Relaxed structures: P63/mmc PtSn(10-10) on I-42d AgGaS2(101)

3 cells of PtSn(10-10) on 2 of AgGaS2(101), with [0001] along [010]; the film is strained by +4.9% and −4.7% in the plane and +0.5% along its normal. The learned potential PET-MAD placed the film on the substrate, for up to three pairs of terminations. DFT then relaxed up to 6 Å on each side of the interface, with the rest of the substrate held and the rest of the film rigid, and the same atoms of each slab alone.

The interface (20 Ag, 20 Ga, 24 Pt, 40 S and 24 Sn atoms), relaxed in r2SCAN+rVV10:
128
Lattice="5.7346 0 0 0 11.8003 0 0 0 51.84" pbc="T T F"
S 4.384 3.413 6.733
S 1.516 9.313 6.733
S 1.589 1.16 7.529
S 4.456 7.06 7.529
Ga 5.394 5.062 7.744
Ga 2.527 10.963 7.744
Ga 2.873 2.864 8.299
Ga 0.005 8.764 8.299
S 1.555 4.713 8.859
S 4.422 10.613 8.859
Ag 0.126 0.816 9.568
Ag 2.994 6.716 9.568
S 4.058 2.475 10.238
S 1.191 8.375 10.238
Ag 5.728 4.291 10.832
Ag 2.861 10.191 10.832
S 1.434 0.329 11.686
S 4.301 6.229 11.686
Ga 2.867 2.046 12.123
Ga 0 7.947 12.123
S 1.651 3.87 12.749
S 4.518 9.77 12.749
Ga 2.867 5.693 13.376
Ga 0 11.593 13.376
S 4.301 1.511 13.812
S 1.434 7.411 13.812
Ag 0 3.44 14.629
Ag 2.867 9.34 14.629
S 4.084 5.263 15.255
S 1.216 11.163 15.255
Ag 2.867 1.186 15.882
Ag 0 7.087 15.882
S 1.434 3.115 16.698
S 4.301 9.015 16.698
Ga 2.867 4.833 17.134
Ga 0 10.733 17.134
S 4.518 0.756 17.761
S 1.651 6.657 17.761
Ga 0 2.58 18.387
Ga 2.867 8.48 18.387
S 4.301 4.298 18.824
S 1.434 10.198 18.824
Ag 2.867 0.326 19.64
Ag 0 6.227 19.64
S 1.216 2.15 20.267
S 4.084 8.05 20.267
Ag 2.867 3.973 20.893
Ag 0 9.873 20.893
S 4.301 0.002 21.71
S 1.434 5.902 21.71
Ga 0 1.72 22.146
Ga 2.867 7.62 22.146
S 4.518 3.543 22.773
S 1.651 9.443 22.773
Ga 0 5.367 23.399
Ga 2.867 11.267 23.399
S 1.434 1.184 23.836
S 4.301 7.085 23.836
Ag 2.867 3.113 24.652
Ag 0 9.014 24.652
S 1.216 4.937 25.279
S 4.084 10.837 25.279
Ag 2.914 6.7 25.928
Ag 0.103 0.773 25.978
S 1.533 8.703 26.597
S 4.282 2.722 26.692
Ga 0.009 4.427 27.138
Ga 2.93 10.416 27.213
S 4.638 6.335 27.733
S 1.551 0.262 27.971
Ga 2.804 2.11 28.332
Ga 0.125 8.258 28.291
S 1.385 3.861 28.884
S 4.332 9.782 28.924
Ag 3.17 5.619 29.569
S 1.478 7.659 30.029
S 4.062 1.618 30.156
Ag 5.501 11.243 30.722
Ag 5.382 3.657 30.91
Ag 5.299 6.508 31.117
Sn 2.504 9.012 32.045
Sn 2.496 1.253 32.097
Sn 2.677 5.137 32.166
Pt 1.131 11.021 33.128
Pt 4.004 11.044 33.191
Pt 1.124 3.229 33.295
Pt 4.011 3.132 33.381
Pt 1.113 7.056 33.411
Pt 3.947 7.168 33.419
Sn 5.462 1.151 34.453
Sn 5.379 5.13 34.524
Sn 5.484 9.131 34.455
Sn 2.547 11.039 35.507
Sn 2.535 3.147 35.627
Sn 2.537 7.106 35.693
Pt 1.122 1.169 36.83
Pt 3.995 1.178 36.821
Pt 1.102 5.123 36.844
Pt 3.995 9.1 36.789
Pt 3.973 5.115 36.867
Pt 1.117 9.094 36.855
Sn 5.41 3.163 38.09
Sn 5.41 7.096 38.09
Sn 5.41 11.03 38.09
Sn 2.544 1.195 39.188
Sn 2.544 5.129 39.188
Sn 2.544 9.062 39.188
Pt 1.109 3.161 40.425
Pt 3.977 3.16 40.425
Pt 1.109 7.094 40.425
Pt 3.977 7.094 40.425
Pt 1.109 11.028 40.425
Pt 3.977 11.027 40.425
Sn 5.411 1.194 41.677
Sn 5.411 5.128 41.677
Sn 5.411 9.061 41.677
Sn 2.543 3.155 42.757
Sn 2.543 7.089 42.757
Sn 2.543 11.022 42.757
Pt 1.13 1.188 43.957
Pt 3.956 1.186 43.957
Pt 1.13 5.122 43.957
Pt 3.956 5.119 43.957
Pt 1.13 9.055 43.957
Pt 3.956 9.053 43.957
Sn 5.411 3.156 45.119
Sn 5.411 7.09 45.119
Sn 5.411 11.023 45.119

The strained slab of P63/mmc PtSn(10-10) alone (24 Pt and 24 Sn atoms), relaxed in r2SCAN+rVV10:
48
Lattice="5.7346 0 0 0 11.8003 0 0 0 26.88" pbc="T T F"
Sn 2.55 1.2 6.905
Sn 2.55 5.133 6.905
Sn 2.55 9.067 6.905
Pt 1.128 3.167 8.139
Pt 3.973 3.167 8.139
Pt 1.128 7.1 8.139
Pt 3.973 7.1 8.139
Pt 1.128 11.034 8.139
Pt 3.973 11.034 8.139
Sn 5.418 1.2 9.263
Sn 5.418 5.133 9.263
Sn 5.418 9.067 9.263
Sn 2.55 3.168 10.421
Sn 2.55 7.101 10.421
Sn 2.55 11.035 10.421
Pt 1.108 1.202 11.631
Pt 3.993 1.202 11.63
Pt 1.108 5.135 11.631
Pt 3.993 5.135 11.63
Pt 1.108 9.069 11.631
Pt 3.993 9.069 11.63
Sn 5.418 3.169 12.89
Sn 5.418 7.103 12.89
Sn 5.418 11.036 12.89
Sn 2.551 1.202 13.989
Sn 2.551 5.135 13.989
Sn 2.551 9.068 13.989
Pt 1.116 3.167 15.225
Pt 3.984 3.167 15.225
Pt 1.116 7.101 15.225
Pt 3.984 7.1 15.225
Pt 1.116 11.034 15.225
Pt 3.984 11.034 15.225
Sn 5.418 1.201 16.478
Sn 5.418 5.134 16.478
Sn 5.418 9.068 16.478
Sn 2.55 3.162 17.557
Sn 2.55 7.095 17.557
Sn 2.55 11.029 17.557
Pt 1.137 1.195 18.758
Pt 3.963 1.192 18.757
Pt 1.137 5.128 18.758
Pt 3.963 5.126 18.757
Pt 1.137 9.061 18.758
Pt 3.963 9.059 18.757
Sn 5.418 3.163 19.92
Sn 5.418 7.096 19.92
Sn 5.418 11.029 19.92

The interface (20 Ag, 20 Ga, 24 Pt, 40 S and 24 Sn atoms), relaxed in r2SCAN+rVV10:
128
Lattice="5.7346 0 0 0 11.8003 0 0 0 51.84" pbc="T T F"
S 0.87 5.686 6.732
S 3.737 11.586 6.732
Ag 2.686 4.28 7.193
Ag 5.554 10.181 7.193
Ag 5.454 1.109 7.977
Ag 2.586 7.009 7.977
S 4.417 3.369 8.507
S 1.55 9.27 8.507
Ga 0.081 5.209 8.77
Ga 2.948 11.109 8.77
S 1.679 1.091 9.497
S 4.546 6.991 9.497
Ga 2.863 2.936 10.15
Ga 5.731 8.836 10.15
S 1.426 4.65 10.567
S 4.293 10.55 10.567
Ag 0.019 0.664 11.371
Ag 2.886 6.564 11.371
S 4.084 2.476 12.014
S 1.216 8.376 12.014
Ag 0 4.3 12.641
Ag 2.867 10.2 12.641
S 1.434 0.329 13.457
S 4.301 6.229 13.457
Ga 2.867 2.046 13.894
Ga 0 7.947 13.894
S 1.651 3.87 14.52
S 4.518 9.77 14.52
Ga 2.867 5.693 15.147
Ga 0 11.593 15.147
S 4.301 1.511 15.583
S 1.434 7.411 15.583
Ag 0 3.44 16.4
Ag 2.867 9.34 16.4
S 4.084 5.263 17.026
S 1.216 11.163 17.026
Ag 2.867 1.186 17.653
Ag 0 7.087 17.653
S 1.434 3.115 18.469
S 4.301 9.015 18.469
Ga 2.867 4.833 18.906
Ga 0 10.733 18.906
S 4.518 0.756 19.532
S 1.651 6.657 19.532
Ga 0 2.58 20.159
Ga 2.867 8.48 20.159
S 4.301 4.298 20.595
S 1.434 10.198 20.595
Ag 2.867 0.326 21.412
Ag 0 6.227 21.412
S 1.216 2.15 22.038
S 4.084 8.05 22.038
Ag 2.867 3.973 22.665
Ag 0 9.873 22.665
S 4.301 0.002 23.481
S 1.434 5.902 23.481
Ga 0 1.72 23.918
Ga 2.867 7.62 23.918
S 4.518 3.543 24.544
S 1.651 9.443 24.544
Ga 0 5.367 25.171
Ga 2.867 11.267 25.171
S 1.427 1.174 25.613
S 4.31 7.089 25.613
Ag 2.733 3.209 26.34
Ag 0.099 8.96 26.524
S 4.106 10.787 26.992
S 1.195 5.044 27.095
Ag 0.091 0.716 27.74
Ag 3.069 6.731 27.774
S 4.364 2.751 28.261
S 1.486 8.538 28.586
Ga 2.863 10.323 28.828
Ga 5.722 4.446 28.952
S 1.648 0.263 29.636
S 4.611 6.312 29.752
Ga 2.935 2.122 29.89
S 4.615 9.993 30.308
S 1.537 3.882 30.51
Ga 0.384 8.086 30.628
Sn 3.318 5.919 31.996
Sn 3.604 1.932 32.385
Sn 3.28 9.85 32.384
Pt 1.648 7.824 32.729
Pt 1.852 3.927 33.187
Pt 4.723 4.109 33.421
Pt 4.625 7.795 33.428
Pt 1.879 0.064 33.465
Pt 4.777 11.731 33.602
Sn 0.431 2.066 34.495
Sn 0.563 5.976 34.501
Sn 0.505 9.692 34.477
Sn 3.164 3.965 35.596
Sn 3.186 7.853 35.611
Sn 3.236 0.014 35.774
Pt 4.683 2.021 36.828
Pt 4.689 5.896 36.812
Pt 1.801 1.994 36.896
Pt 1.813 5.923 36.906
Pt 1.817 9.815 36.863
Pt 4.696 9.822 36.856
Sn 0.371 0.012 38.114
Sn 0.371 3.946 38.114
Sn 0.371 7.879 38.114
Sn 3.239 1.978 39.212
Sn 3.239 5.911 39.212
Sn 3.239 9.845 39.212
Pt 1.804 0.01 40.449
Pt 4.672 0.01 40.449
Pt 1.804 3.944 40.449
Pt 4.672 3.943 40.449
Pt 1.804 7.877 40.449
Pt 4.672 7.877 40.449
Sn 0.371 1.977 41.701
Sn 0.371 5.911 41.701
Sn 0.371 9.844 41.701
Sn 3.238 0.005 42.781
Sn 3.238 3.938 42.781
Sn 3.238 7.872 42.781
Pt 1.825 1.971 43.981
Pt 4.651 1.969 43.98
Pt 1.825 5.904 43.981
Pt 4.651 5.902 43.98
Pt 1.825 9.838 43.981
Pt 4.651 9.836 43.98
Sn 0.372 0.005 45.143
Sn 0.372 3.939 45.143
Sn 0.372 7.872 45.143
